Relaxed point defects in GaZn2BrSe3 (P1)

Each is one defect in a periodic cell, named by the atoms that it adds and removes. Nearby atoms may have rearranged, and its site needn't be the most stable one. Unless it was free, the lattice is the bulk crystal's, which may come from another functional.

Se in place of one Ga atom (Br8Ga7Se25Zn16, charge +1), loosely relaxed in r2SCAN:
56
Lattice="5.5679 -7.9359 -0.0101 5.5914 7.9369 0.012 0.0199 0.3029 15.7886" pbc="T T T"
Se 7.023 -1.709 0.031
Br 7.012 -5.772 0.097
Br 7.047 2.185 0.083
Ga 5.741 4.255 0.054
Se 4.383 0.135 1.862
Se 9.964 0.136 1.864
Se 4.271 -3.759 1.965
Zn 2.771 -1.71 2.039
Zn 8.594 2.082 2.039
Se 4.283 4.175 2.027
Zn 8.361 -1.711 2.072
Zn 3.011 2.077 2.054
Zn 5.742 -3.694 3.913
Ga 5.573 0.08 3.936
Ga 11.158 0.082 3.936
Se 1.491 2.122 4.004
Se 7.074 2.119 3.993
Zn 5.77 4.238 3.957
Se 7.113 -1.751 4.171
Se 1.544 -1.749 4.157
Br 4.192 -3.836 5.869
Br 4.199 4.095 5.898
Se 4.281 0.046 5.983
Se 9.848 0.05 5.972
Ga 2.922 2.013 6.035
Ga 8.507 2.026 6.016
Se 7.049 -5.5 7.849
Se 7.073 2.442 7.844
Br 1.506 -1.693 7.934
Br 7.129 -1.705 7.932
Zn 0.201 0.386 7.919
Zn 5.83 0.381 7.906
Se 4.378 4.212 9.707
Se 4.429 -3.68 9.796
Zn 3.054 -1.709 9.832
Zn 8.486 2.375 9.836
Zn 8.553 -1.687 9.913
Se 9.884 0.345 9.89
Se 4.339 0.356 9.851
Zn 2.806 2.276 9.907
Zn 5.718 -7.479 11.843
Ga 5.67 -3.708 11.84
Se 1.673 -1.5 11.849
Se 5.634 4.248 11.823
Se 7.102 -1.693 11.894
Zn 5.678 0.329 11.853
Se 7.153 2.33 11.972
Se 1.614 2.371 12.023
Br 9.774 0.336 13.785
Se 4.311 -3.778 13.882
Zn 8.513 -1.771 13.932
Zn 2.993 -1.734 13.925
Br 4.3 0.348 13.866
Se 4.167 4.055 14.1
Ga 5.752 -3.383 15.778
Se 1.458 -1.401 15.777

Zn in place of one Ga atom (Br8Ga7Se24Zn17, charge -1), relaxed in r2SCAN:
56
Lattice="5.5679 -7.9359 -0.0101 5.5914 7.9369 0.012 0.0199 0.3029 15.7886" pbc="T T T"
Se 1.46 -1.709 -0.002
Se 7.043 -1.72 0.003
Br 7.048 -5.75 0.069
Br 7.059 2.188 0.088
Se 4.396 0.144 1.883
Se 9.962 0.139 1.871
Se 4.278 -3.761 1.961
Zn 2.79 -1.705 2.042
Se 4.306 4.175 1.986
Zn 8.371 -1.722 2.051
Zn 2.997 2.08 2.082
Zn 8.589 2.081 2.067
Ga 5.596 -7.8 3.928
Zn 5.771 -3.73 3.91
Ga 5.572 0.066 3.988
Se 1.498 2.129 4
Se 7.075 2.129 4.008
Zn 5.743 4.26 3.988
Se 7.13 -1.769 4.143
Se 1.544 -1.732 4.132
Br 4.179 -3.83 5.85
Br 4.241 4.159 5.88
Se 4.293 0.019 5.982
Se 9.874 0.067 5.979
Ga 8.506 2.019 6.047
Zn 2.952 2.021 6.099
Se 7.037 -5.468 7.892
Br 7.126 -1.686 7.947
Zn 5.769 0.372 7.906
Se 7.081 2.417 7.879
Br 1.516 -1.681 7.952
Zn 0.246 0.438 7.957
Se 4.395 -3.674 9.815
Se 4.413 4.248 9.834
Zn 2.997 -1.719 9.917
Zn 8.583 -1.734 9.922
Se 4.284 0.35 9.875
Se 9.865 0.336 9.884
Zn 2.817 2.372 9.901
Zn 8.451 2.362 9.934
Zn 5.704 -7.526 11.818
Ga 5.672 -3.725 11.83
Zn 5.717 0.403 11.814
Ga 5.688 4.219 11.844
Se 1.496 -1.681 11.884
Se 7.075 -1.691 11.883
Se 1.583 2.338 12.031
Se 7.163 2.336 12.019
Br 4.265 0.312 13.826
Br 9.828 0.308 13.831
Se 4.31 -3.777 13.884
Zn 2.946 -1.755 13.872
Zn 8.521 -1.768 13.873
Se 4.332 4.155 13.9
Ga 5.752 -3.379 15.765
Ga 5.762 4.568 15.787

Ga in place of one Zn atom (Br8Ga9Se24Zn15, charge +1), relaxed in r2SCAN:
56
Lattice="5.5679 -7.9359 -0.0101 5.5914 7.9369 0.012 0.0199 0.3029 15.7886" pbc="T T T"
Se 1.458 -1.711 0.003
Se 7.036 -1.705 0.007
Br 7.042 -5.76 0.059
Br 7.056 2.174 0.072
Se 4.389 0.13 1.862
Se 9.97 0.134 1.866
Se 4.284 -3.767 1.964
Zn 2.79 -1.722 2.048
Zn 8.371 -1.721 2.047
Zn 3.013 2.076 2.026
Zn 8.594 2.078 2.031
Se 4.298 4.164 1.973
Zn 5.748 -3.702 3.913
Ga 0.008 0.072 3.931
Ga 5.584 0.072 3.93
Zn 5.768 4.226 3.919
Se 1.498 2.117 3.988
Se 7.084 2.109 3.997
Se 1.546 -1.763 4.163
Se 7.124 -1.76 4.156
Br 4.193 -3.854 5.875
Br 4.205 4.095 5.872
Se 9.864 0.031 5.98
Se 4.271 0.052 5.972
Ga 2.919 2.026 6.02
Ga 8.504 2.008 6.035
Zn 5.762 -7.508 7.911
Se 7.068 -5.497 7.853
Br 7.101 -1.709 7.937
Zn 5.805 0.355 7.905
Se 7.058 2.42 7.859
Br 1.6 -1.684 8.019
Se 4.372 -3.636 9.839
Se 4.43 4.256 9.803
Zn 8.577 -1.73 9.908
Se 4.288 0.34 9.897
Se 9.873 0.349 9.861
Zn 8.411 2.343 9.907
Zn 2.835 2.407 9.921
Ga 3 -1.692 9.989
Zn 5.672 -7.484 11.82
Ga 5.667 4.183 11.844
Ga 5.69 -3.676 11.895
Se 1.503 -1.669 11.895
Se 7.098 -1.666 11.887
Zn 5.733 0.398 11.894
Se 7.177 2.336 12.007
Se 1.572 2.359 11.999
Br 4.244 0.349 13.837
Br 9.855 0.329 13.832
Se 4.305 -3.784 13.896
Zn 2.99 -1.743 13.929
Zn 8.542 -1.739 13.907
Se 4.331 4.168 13.89
Ga 5.77 -3.378 15.775
Ga 5.778 4.552 15.779

Ga in place of one Zn atom (Br8Ga9Se24Zn15, charge -1), relaxed in r2SCAN:
56
Lattice="5.5679 -7.9359 -0.0101 5.5914 7.9369 0.012 0.0199 0.3029 15.7886" pbc="T T T"
Br 7.046 -5.669 0.039
Ga 5.662 -3.614 0.051
Br 7.063 2.212 0.082
Se 4.323 0.184 1.799
Se 10.017 0.253 1.77
Zn 8.409 -1.586 1.887
Se 4.256 4.222 1.929
Zn 2.831 -1.78 2.007
Zn 8.691 2.241 2.017
Se 4.398 -3.679 2.083
Zn 2.95 2.111 2.058
Ga 5.629 0.096 3.793
Ga 5.577 -7.781 3.852
Se 7.184 -1.62 3.928
Se 7.039 2.161 3.91
Zn 5.752 4.268 3.853
Se 7.033 -5.781 3.989
Se 1.491 -1.712 4.089
Br 3.796 -3.765 5.8
Ga 6.573 -3.463 5.828
Se 4.345 -0.053 5.885
Se 9.825 0.088 5.914
Ga 2.914 1.834 5.929
Br 4.229 3.969 5.852
Ga 8.398 2.021 5.987
Br 1.484 -1.74 7.921
Zn 0.141 0.316 7.879
Zn 5.697 0.39 7.916
Se 1.572 2.256 7.866
Se 7.018 2.372 7.878
Br 7.162 -1.599 8.049
Se 4.4 -3.72 9.782
Se 4.414 4.207 9.816
Zn 2.958 -1.793 9.898
Se 4.258 0.274 9.876
Se 9.872 0.325 9.866
Zn 8.424 2.336 9.899
Zn 8.641 -1.757 10.035
Zn 2.875 2.313 9.964
Ga 5.634 -3.736 11.841
Zn 0.139 0.387 11.819
Zn 5.709 0.38 11.815
Ga 5.675 4.184 11.849
Se 1.477 -1.715 11.861
Se 7.051 -1.711 11.88
Se 1.56 2.328 12.01
Se 7.158 2.308 11.994
Br 4.218 0.321 13.777
Br 9.825 0.299 13.789
Se 4.3 -3.779 13.891
Zn 2.933 -1.774 13.863
Zn 8.513 -1.783 13.864
Se 4.322 4.141 13.882
Se 7.026 -1.352 15.698
Se 1.472 -1.407 15.763
Ga 5.763 4.565 15.769
